Relaxed structures: P4/nmm ThOS(001) on I-4 ZnIn2Se4(100)

4 cells of ThOS(001) on 1 of ZnIn2Se4(100), with [110] along [010]; the film is strained by +2.9% and +1.7% in the plane and −2.2% along its normal. The learned potential PET-MAD placed the film on the substrate, for up to three pairs of terminations. DFT then relaxed up to 6 Å on each side of the interface, with the rest of the substrate held and the rest of the film rigid, and the same atoms of each slab alone.

The interface (16 In, 32 O, 32 S, 32 Se, 32 Th and 8 Zn atoms), relaxed in r2SCAN+rVV10:
152
Lattice="5.7044 0 0 0 11.5475 0 0 0 64" pbc="T T F"
Se 4.326 10.201 7.223
Se 1.536 7.035 7.272
In 0.022 8.534 8.588
Zn 2.514 6.176 9.181
In 3.219 11.057 9.271
Se 1.354 4.264 10.147
Se 4.468 1.53 10.269
Se 4.177 7.357 10.42
Se 1.326 9.952 10.518
Zn 0.011 0.024 11.805
In 2.836 2.9 11.788
In 5.69 5.774 11.791
Se 4.202 10.03 13.018
Se 1.624 7.292 13.14
Se 1.229 1.518 13.292
Se 4.354 4.256 13.413
In 2.852 0 14.642
Zn 2.852 5.774 14.642
In 0 8.661 14.642
Se 1.35 4.256 15.871
Se 4.476 1.518 15.992
Se 4.081 7.292 16.144
Se 1.502 10.03 16.265
Zn 0 0 17.494
In 2.852 2.887 17.494
In 0 5.774 17.494
Se 4.202 10.03 18.723
Se 1.624 7.292 18.844
Se 1.229 1.518 18.996
Se 4.354 4.256 19.118
In 2.852 0 20.346
Zn 2.852 5.774 20.346
In 0 8.661 20.346
Se 1.35 4.256 21.575
Se 4.476 1.518 21.697
Se 4.081 7.292 21.849
Se 1.502 10.03 21.97
Zn 0 0 23.199
In 2.852 2.887 23.199
In 0 5.774 23.199
Se 4.202 10.03 24.427
Se 1.624 7.292 24.549
Se 1.206 1.5 24.708
Se 4.348 4.265 24.814
In 5.675 8.608 26.043
In 2.802 11.491 26.03
Zn 2.787 5.769 26.074
Se 1.587 4.071 27.255
Se 4.327 1.441 27.494
Se 4.14 7.254 27.592
Se 1.56 9.904 27.717
In 5.527 5.221 28.521
Zn 0.355 0.189 28.578
In 3.289 2.342 29.724
Se 0.841 1.808 30.209
Se 3.681 4.826 30.215
S 3.88 1.515 32.124
S 3.941 7.524 32.225
S 1.061 10.193 32.193
S 1.085 4.66 32.269
Th 1.064 1.609 33.286
Th 3.935 4.603 33.299
Th 1.074 7.446 33.347
Th 3.919 10.237 33.343
O 2.495 0.202 34.598
O 5.332 0.207 34.588
O 2.51 3.067 34.578
O 5.333 3.068 34.568
O 2.52 6 34.647
O 5.344 5.996 34.643
O 2.498 8.87 34.664
O 5.351 8.871 34.67
Th 3.918 1.655 35.912
Th 1.078 4.522 35.88
Th 1.069 10.318 35.932
Th 3.926 7.416 35.959
S 1.072 1.647 36.979
S 3.924 4.534 36.979
S 1.072 7.42 36.979
S 3.924 10.307 36.979
S 3.924 1.646 38.834
S 1.072 4.533 38.834
S 3.924 7.42 38.834
S 1.072 10.307 38.834
Th 1.072 1.644 39.897
Th 3.924 4.531 39.897
Th 1.072 7.418 39.897
Th 3.924 10.305 39.897
O 2.498 0.203 41.211
O 5.35 0.202 41.207
O 2.497 3.089 41.207
O 5.35 3.09 41.211
O 2.498 5.977 41.211
O 5.35 5.976 41.207
O 2.497 8.863 41.207
O 5.35 8.864 41.211
Th 3.926 1.647 42.519
Th 1.073 4.534 42.519
Th 3.926 7.421 42.519
Th 1.073 10.308 42.519
S 1.072 1.647 43.584
S 3.924 4.534 43.584
S 1.072 7.42 43.584
S 3.924 10.307 43.584
S 3.924 1.646 45.439
S 1.072 4.533 45.439
S 3.924 7.42 45.439
S 1.072 10.307 45.439
Th 1.072 1.644 46.502
Th 3.924 4.531 46.502
Th 1.072 7.418 46.502
Th 3.924 10.305 46.502
O 2.498 0.203 47.816
O 5.35 0.202 47.812
O 2.497 3.089 47.812
O 5.35 3.09 47.816
O 2.498 5.977 47.816
O 5.35 5.976 47.812
O 2.497 8.863 47.812
O 5.35 8.864 47.816
Th 3.926 1.647 49.124
Th 1.073 4.534 49.124
Th 3.926 7.421 49.124
Th 1.073 10.308 49.124
S 1.072 1.647 50.189
S 3.924 4.534 50.189
S 1.072 7.42 50.189
S 3.924 10.307 50.189
S 3.924 1.646 52.044
S 1.072 4.533 52.044
S 3.924 7.42 52.044
S 1.072 10.307 52.044
Th 1.071 1.644 53.106
Th 3.924 4.53 53.106
Th 1.071 7.417 53.106
Th 3.924 10.304 53.106
O 2.499 0.202 54.403
O 5.352 0.202 54.401
O 2.5 3.089 54.401
O 5.351 3.089 54.403
O 2.499 5.976 54.403
O 5.352 5.976 54.401
O 2.5 8.862 54.401
O 5.351 8.863 54.403
Th 3.925 1.644 55.681
Th 1.073 4.531 55.681
Th 3.925 7.418 55.681
Th 1.073 10.305 55.681
S 1.067 1.65 56.784
S 3.919 4.537 56.784
S 1.067 7.424 56.784
S 3.919 10.311 56.784

The strained slab of P4/nmm ThOS(001) alone (32 O, 32 S and 32 Th atoms), relaxed in r2SCAN+rVV10:
96
Lattice="5.7044 0 0 0 11.5475 0 0 0 38.4" pbc="T T F"
S 3.933 1.642 6.888
S 1.082 4.528 6.888
S 3.934 7.415 6.888
S 1.081 10.302 6.888
Th 1.083 1.637 8.008
Th 3.934 4.524 8.007
Th 1.082 7.412 8.007
Th 3.934 10.299 8.008
O 2.509 0.196 9.314
O 5.36 0.196 9.314
O 2.509 3.083 9.314
O 5.36 3.083 9.314
O 2.509 5.97 9.314
O 5.361 5.97 9.314
O 2.508 8.857 9.314
O 5.361 8.856 9.314
Th 3.935 1.639 10.612
Th 1.082 4.526 10.612
Th 3.934 7.412 10.612
Th 1.082 10.299 10.612
S 1.082 1.639 11.669
S 3.935 4.526 11.669
S 1.082 7.413 11.669
S 3.935 10.3 11.669
S 3.935 1.639 13.524
S 1.083 4.526 13.524
S 3.935 7.413 13.524
S 1.083 10.3 13.524
Th 1.083 1.637 14.588
Th 3.935 4.524 14.588
Th 1.083 7.411 14.588
Th 3.935 10.298 14.588
O 2.508 0.196 15.901
O 5.36 0.195 15.897
O 2.508 3.082 15.897
O 5.361 3.083 15.901
O 2.508 5.97 15.901
O 5.36 5.969 15.897
O 2.508 8.856 15.897
O 5.361 8.857 15.901
Th 3.936 1.64 17.209
Th 1.084 4.527 17.209
Th 3.936 7.414 17.209
Th 1.084 10.301 17.209
S 1.082 1.639 18.275
S 3.935 4.526 18.275
S 1.082 7.413 18.275
S 3.935 10.3 18.275
S 3.935 1.639 20.129
S 1.083 4.526 20.129
S 3.935 7.413 20.129
S 1.083 10.3 20.129
Th 1.083 1.637 21.193
Th 3.935 4.524 21.193
Th 1.083 7.411 21.193
Th 3.935 10.298 21.193
O 2.508 0.196 22.506
O 5.36 0.195 22.503
O 2.508 3.082 22.503
O 5.361 3.083 22.506
O 2.508 5.97 22.506
O 5.36 5.969 22.503
O 2.508 8.856 22.503
O 5.361 8.857 22.506
Th 3.936 1.64 23.814
Th 1.084 4.527 23.814
Th 3.936 7.414 23.814
Th 1.084 10.301 23.814
S 1.082 1.639 24.88
S 3.935 4.526 24.88
S 1.082 7.413 24.88
S 3.935 10.3 24.88
S 3.935 1.639 26.734
S 1.083 4.526 26.734
S 3.935 7.413 26.734
S 1.083 10.3 26.734
Th 1.082 1.637 27.796
Th 3.934 4.523 27.796
Th 1.082 7.41 27.796
Th 3.934 10.297 27.796
O 2.51 0.195 29.094
O 5.363 0.195 29.092
O 2.51 3.082 29.092
O 5.362 3.082 29.094
O 2.51 5.969 29.094
O 5.363 5.968 29.092
O 2.51 8.855 29.092
O 5.362 8.856 29.094
Th 3.936 1.637 30.372
Th 1.083 4.524 30.372
Th 3.936 7.411 30.372
Th 1.083 10.298 30.372
S 1.078 1.643 31.474
S 3.93 4.53 31.474
S 1.078 7.417 31.474
S 3.93 10.304 31.474
